Relaxed structures: P63/mmc Cd(0001) on Im-3m Mo(110)

9 cells of Cd(0001) on 10 of Mo(110), with [1-100] along [1-13]; the film is strained by +1.7% and −0.4% in the plane and −1.7% along its normal. The learned potential PET-MAD placed the film on the substrate, for up to three pairs of terminations. DFT then relaxed up to 6 Å on each side of the interface, with the rest of the substrate held and the rest of the film rigid, and the same atoms of each slab alone.

The interface (Cd45Mo60), relaxed in r2SCAN+rVV10:
105
Lattice="0.909 5.142 0 -13.6348 0 0 0 0 38.4" pbc="T T F"
Mo -12.727 1.288 7.179
Mo -10 1.288 7.179
Mo -7.273 1.288 7.179
Mo -4.546 1.288 7.179
Mo -1.819 1.288 7.179
Mo -10.909 3.859 7.179
Mo -8.182 3.859 7.179
Mo -5.455 3.859 7.179
Mo -2.728 3.859 7.179
Mo -0.001 3.859 7.179
Mo -10.908 0 9.3
Mo -8.181 0 9.3
Mo -5.454 0 9.3
Mo -2.727 0 9.3
Mo 0 0 9.3
Mo -11.817 2.571 9.3
Mo -9.09 2.571 9.3
Mo -6.363 2.571 9.3
Mo -3.636 2.571 9.3
Mo -0.909 2.571 9.3
Mo -12.726 1.286 11.525
Mo -9.999 1.286 11.525
Mo -7.272 1.286 11.525
Mo -4.545 1.286 11.525
Mo -1.818 1.286 11.525
Mo -10.908 3.856 11.525
Mo -8.181 3.856 11.525
Mo -5.454 3.856 11.525
Mo -2.727 3.856 11.525
Mo 0 3.856 11.525
Mo -0.002 0.001 13.744
Mo -11.818 2.57 13.74
Mo -9.087 2.567 13.74
Mo -0.911 2.575 13.749
Mo -9.999 5.139 13.739
Mo -7.267 5.138 13.744
Mo -5.45 0.001 13.756
Mo -2.729 0.005 13.754
Mo -6.357 2.569 13.75
Mo -3.635 2.575 13.757
Mo -12.722 1.282 15.958
Mo -10.001 1.283 15.951
Mo -7.277 1.289 15.971
Mo -4.542 1.289 15.998
Mo -1.811 1.284 15.979
Mo -10.906 3.852 15.952
Mo -8.185 3.857 15.957
Mo -5.456 3.861 15.988
Mo -2.72 3.857 15.992
Mo 0.006 3.854 15.967
Mo -11.807 2.56 18.122
Mo -9.106 2.559 18.12
Mo -6.386 2.557 18.148
Mo -0.879 2.581 18.143
Mo -12.703 5.138 18.13
Mo -10.003 5.129 18.117
Mo -7.297 5.128 18.129
Mo -5.462 0.002 18.155
Mo -2.699 0.028 18.155
Mo -3.623 2.601 18.16
Cd -6.953 0.666 20.625
Cd -9.884 1.139 20.575
Cd -12.859 1.413 20.582
Cd -2.168 1.839 20.625
Cd -7.949 3.531 20.583
Cd -10.915 3.847 20.578
Cd -0.249 4.152 20.591
Cd -5.059 2.78 20.7
Cd -3.145 4.817 20.687
Cd -2.486 0.316 23.228
Cd -5.421 0.959 23.229
Cd -8.358 1.614 23.204
Cd -11.284 2.128 23.185
Cd -0.575 2.612 23.198
Cd -3.493 3.191 23.245
Cd -6.441 3.878 23.226
Cd -9.366 4.455 23.189
Cd -12.294 4.935 23.187
Cd -7.024 0.387 25.813
Cd -9.953 0.958 25.813
Cd -12.882 1.53 25.813
Cd -2.176 2.101 25.813
Cd -5.105 2.672 25.813
Cd -8.034 3.244 25.813
Cd -10.963 3.815 25.813
Cd -0.257 4.386 25.813
Cd -3.186 4.958 25.813
Cd -2.499 0.382 28.494
Cd -5.428 0.954 28.494
Cd -8.357 1.525 28.494
Cd -11.286 2.096 28.494
Cd -0.58 2.668 28.494
Cd -3.509 3.239 28.494
Cd -6.438 3.81 28.494
Cd -9.367 4.382 28.494
Cd -12.296 4.953 28.494
Cd -7.016 0.394 31.274
Cd -9.945 0.965 31.274
Cd -12.874 1.537 31.274
Cd -2.168 2.108 31.274
Cd -5.097 2.679 31.274
Cd -8.026 3.251 31.274
Cd -10.955 3.822 31.274
Cd -0.249 4.393 31.274
Cd -3.178 4.965 31.274

The strained slab of P63/mmc Cd(0001) alone (Cd45), relaxed in r2SCAN+rVV10:
45
Lattice="0.909 5.142 0 -13.6348 0 0 0 0 24" pbc="T T F"
Cd -7.012 0.384 6.543
Cd -9.941 0.955 6.543
Cd -12.869 1.527 6.543
Cd -2.164 2.098 6.543
Cd -5.093 2.669 6.543
Cd -8.021 3.241 6.543
Cd -10.95 3.812 6.543
Cd -0.245 4.383 6.543
Cd -3.174 4.955 6.543
Cd -2.494 0.375 9.323
Cd -5.423 0.946 9.323
Cd -8.352 1.517 9.323
Cd -11.281 2.089 9.323
Cd -0.575 2.66 9.323
Cd -3.504 3.231 9.323
Cd -6.433 3.803 9.323
Cd -9.362 4.374 9.323
Cd -12.29 4.945 9.323
Cd -7.018 0.378 11.995
Cd -9.947 0.949 11.995
Cd -12.876 1.521 11.995
Cd -2.17 2.092 11.995
Cd -5.099 2.663 11.995
Cd -8.028 3.235 11.995
Cd -10.957 3.806 11.995
Cd -0.251 4.378 11.995
Cd -3.18 4.949 11.995
Cd -2.493 0.374 14.677
Cd -5.422 0.945 14.677
Cd -8.351 1.516 14.677
Cd -11.28 2.088 14.677
Cd -0.575 2.659 14.677
Cd -3.503 3.23 14.677
Cd -6.432 3.802 14.677
Cd -9.361 4.373 14.677
Cd -12.29 4.944 14.677
Cd -7.01 0.385 17.457
Cd -9.939 0.956 17.457
Cd -12.868 1.528 17.457
Cd -2.162 2.099 17.457
Cd -5.091 2.67 17.457
Cd -8.02 3.242 17.457
Cd -10.949 3.813 17.457
Cd -0.243 4.384 17.457
Cd -3.172 4.956 17.457
